Relaxed structures: Fm-3m Al(111) on Pnma Ca2Sn(100)

14 cells of Al(111) on 2 of Ca2Sn(100), with [1-21] along [010]; the film is strained by +3.5% and −3.2% in the plane and +0.2% along its normal. The learned potential PET-MAD placed the film on the substrate, for up to three pairs of terminations. DFT then relaxed up to 6 Å on each side of the interface, with the rest of the substrate held and the rest of the film rigid, and the same atoms of each slab alone.

The interface (Al84Ca48Sn24), relaxed in r2SCAN+rVV10:
156
Lattice="5.0405 0 0 0 19.0629 0 0 0 50.4" pbc="T T F"
Ca 1.26 7.791 6.96
Ca 1.26 17.323 6.96
Ca 1.258 3.996 7.444
Ca 1.258 13.528 7.444
Sn 3.782 5.948 8.092
Sn 3.782 15.479 8.092
Sn 1.26 1.107 8.508
Sn 1.26 10.639 8.508
Ca 3.781 9.007 9.199
Ca 3.781 18.539 9.199
Ca 3.786 3.029 10.085
Ca 3.786 12.561 10.085
Ca 1.264 6.538 10.548
Ca 1.264 16.069 10.548
Ca 1.26 0.686 11.646
Ca 1.26 10.218 11.646
Sn 1.26 3.724 12.357
Sn 3.78 8.49 12.35
Sn 1.26 13.256 12.357
Sn 3.78 18.021 12.35
Ca 3.78 5.442 13.088
Ca 3.78 14.974 13.088
Ca 3.78 1.751 14.151
Ca 3.78 11.282 14.151
Ca 1.26 7.78 14.509
Ca 1.26 17.312 14.509
Ca 1.26 4.089 15.572
Ca 1.26 13.621 15.572
Sn 1.26 1.042 16.31
Sn 3.78 5.807 16.304
Sn 1.26 10.573 16.31
Sn 3.78 15.339 16.304
Ca 3.78 8.855 17.042
Ca 3.78 18.386 17.042
Ca 3.78 3.015 18.105
Ca 3.78 12.546 18.105
Ca 1.26 6.517 18.463
Ca 1.26 16.048 18.463
Ca 1.26 0.676 19.526
Ca 1.26 10.208 19.526
Sn 1.26 3.724 20.264
Sn 3.78 8.49 20.257
Sn 1.26 13.256 20.264
Sn 3.78 18.021 20.257
Ca 3.78 5.442 20.995
Ca 3.78 14.974 20.995
Ca 3.78 1.751 22.059
Ca 3.78 11.282 22.059
Ca 1.26 7.78 22.416
Ca 1.26 17.312 22.416
Ca 1.26 4.089 23.479
Ca 1.26 13.621 23.479
Sn 1.26 1.042 24.218
Sn 3.78 5.807 24.211
Sn 1.26 10.573 24.218
Sn 3.78 15.339 24.211
Ca 3.763 8.839 24.896
Ca 3.794 18.367 24.97
Ca 3.798 3.027 25.978
Ca 3.772 12.565 25.983
Ca 1.281 6.44 26.462
Ca 1.256 15.978 26.478
Ca 1.241 10.051 27.397
Ca 1.295 0.514 27.451
Sn 3.729 8.357 27.986
Sn 3.84 17.881 28.095
Sn 1.288 3.628 28.176
Sn 1.247 13.152 28.17
Ca 3.837 5.526 29.286
Ca 3.743 14.952 29.266
Ca 3.793 1.95 29.489
Ca 3.798 11.33 29.494
Al 2.444 8.437 30.485
Al 4.29 17.986 30.906
Al 1.365 3.327 31.121
Al 1.326 13.557 31.074
Al 1.815 0.352 31.768
Al 1.614 6.019 31.825
Al 1.556 10.882 31.809
Al 1.808 16.577 31.81
Al 3.928 4.154 32.007
Al 4.2 7.073 32.07
Al 4.161 9.812 32.136
Al 3.884 12.785 32.051
Al 4.361 15.503 32.159
Al 4.378 1.395 32.254
Al 0.695 18.019 34.045
Al 0.835 4.339 34.123
Al 0.829 12.602 34.132
Al 3.249 0.259 34.345
Al 3.338 2.989 34.33
Al 3.288 5.724 34.27
Al 0.794 7.103 34.279
Al 3.277 8.454 34.316
Al 0.801 9.836 34.283
Al 3.284 11.206 34.297
Al 3.325 13.957 34.334
Al 0.861 15.304 34.322
Al 3.265 16.671 34.311
Al 0.887 1.658 34.353
Al 4.975 0.299 36.607
Al 2.455 1.661 36.607
Al 4.975 3.023 36.607
Al 2.455 4.384 36.607
Al 4.975 5.746 36.607
Al 2.455 7.107 36.607
Al 4.975 8.469 36.607
Al 2.455 9.831 36.607
Al 4.975 11.192 36.607
Al 2.455 12.554 36.607
Al 4.975 13.916 36.607
Al 2.455 15.277 36.607
Al 4.975 16.639 36.607
Al 2.455 18 36.607
Al 1.615 0.299 38.909
Al 4.135 1.661 38.909
Al 1.615 3.023 38.909
Al 4.135 4.384 38.909
Al 1.615 5.746 38.909
Al 4.135 7.107 38.909
Al 1.615 8.469 38.909
Al 4.135 9.831 38.909
Al 1.615 11.192 38.909
Al 4.135 12.554 38.909
Al 1.615 13.916 38.909
Al 4.135 15.277 38.909
Al 1.615 16.639 38.909
Al 4.135 18 38.909
Al 3.254 0.294 41.202
Al 0.734 1.656 41.202
Al 3.254 3.018 41.202
Al 0.734 4.379 41.202
Al 3.254 5.741 41.202
Al 0.734 7.102 41.202
Al 3.254 8.464 41.202
Al 0.734 9.826 41.202
Al 3.254 11.187 41.202
Al 0.734 12.549 41.202
Al 3.254 13.911 41.202
Al 0.734 15.272 41.202
Al 3.254 16.634 41.202
Al 0.734 17.995 41.202
Al 4.911 0.287 43.521
Al 2.39 1.648 43.521
Al 4.911 3.01 43.521
Al 2.39 4.372 43.521
Al 4.911 5.733 43.521
Al 2.39 7.095 43.521
Al 4.911 8.456 43.521
Al 2.39 9.818 43.521
Al 4.911 11.18 43.521
Al 2.39 12.541 43.521
Al 4.911 13.903 43.521
Al 2.39 15.265 43.521
Al 4.911 16.626 43.521
Al 2.39 17.988 43.521

The strained slab of Fm-3m Al(111) alone (Al84), relaxed in r2SCAN+rVV10:
84
Lattice="5.0405 0 0 0 19.0629 0 0 0 25.6" pbc="T T F"
Al 1.678 0.307 7.038
Al 4.2 1.67 7.039
Al 1.678 3.032 7.04
Al 4.197 4.394 7.039
Al 1.676 5.754 7.037
Al 4.192 7.118 7.036
Al 1.674 8.476 7.042
Al 4.195 9.841 7.04
Al 1.676 11.201 7.039
Al 4.196 12.564 7.041
Al 1.675 13.923 7.037
Al 4.195 15.286 7.04
Al 1.675 16.648 7.039
Al 4.197 18.009 7.039
Al 3.324 0.305 9.358
Al 0.804 1.666 9.357
Al 3.323 3.029 9.359
Al 0.802 4.389 9.357
Al 3.322 5.751 9.357
Al 0.801 7.112 9.358
Al 3.324 8.474 9.359
Al 0.802 9.836 9.36
Al 3.323 11.198 9.357
Al 0.803 12.56 9.358
Al 3.324 13.921 9.356
Al 0.803 15.283 9.358
Al 3.324 16.645 9.358
Al 0.804 18.006 9.357
Al 4.957 0.308 11.65
Al 2.437 1.669 11.65
Al 4.957 3.031 11.65
Al 2.437 4.393 11.65
Al 4.957 5.754 11.65
Al 2.437 7.116 11.65
Al 4.957 8.477 11.65
Al 2.437 9.839 11.65
Al 4.957 11.201 11.65
Al 2.437 12.562 11.65
Al 4.957 13.924 11.65
Al 2.437 15.286 11.65
Al 4.957 16.647 11.65
Al 2.437 18.009 11.65
Al 1.597 0.308 13.952
Al 4.117 1.669 13.952
Al 1.597 3.031 13.952
Al 4.117 4.393 13.952
Al 1.597 5.754 13.952
Al 4.117 7.116 13.952
Al 1.597 8.477 13.952
Al 4.117 9.839 13.952
Al 1.597 11.201 13.952
Al 4.117 12.562 13.952
Al 1.597 13.924 13.952
Al 4.117 15.286 13.952
Al 1.597 16.647 13.952
Al 4.117 18.009 13.952
Al 3.236 0.303 16.245
Al 0.716 1.664 16.245
Al 3.236 3.026 16.245
Al 0.716 4.387 16.245
Al 3.236 5.749 16.245
Al 0.716 7.111 16.245
Al 3.236 8.472 16.245
Al 0.716 9.834 16.245
Al 3.236 11.196 16.245
Al 0.716 12.557 16.245
Al 3.236 13.919 16.245
Al 0.716 15.281 16.245
Al 3.236 16.642 16.245
Al 0.716 18.004 16.245
Al 4.892 0.295 18.564
Al 2.372 1.657 18.564
Al 4.892 3.018 18.564
Al 2.372 4.38 18.564
Al 4.892 5.741 18.564
Al 2.372 7.103 18.564
Al 4.892 8.465 18.564
Al 2.372 9.826 18.564
Al 4.892 11.188 18.564
Al 2.372 12.55 18.564
Al 4.892 13.911 18.564
Al 2.372 15.273 18.564
Al 4.892 16.634 18.564
Al 2.372 17.996 18.564
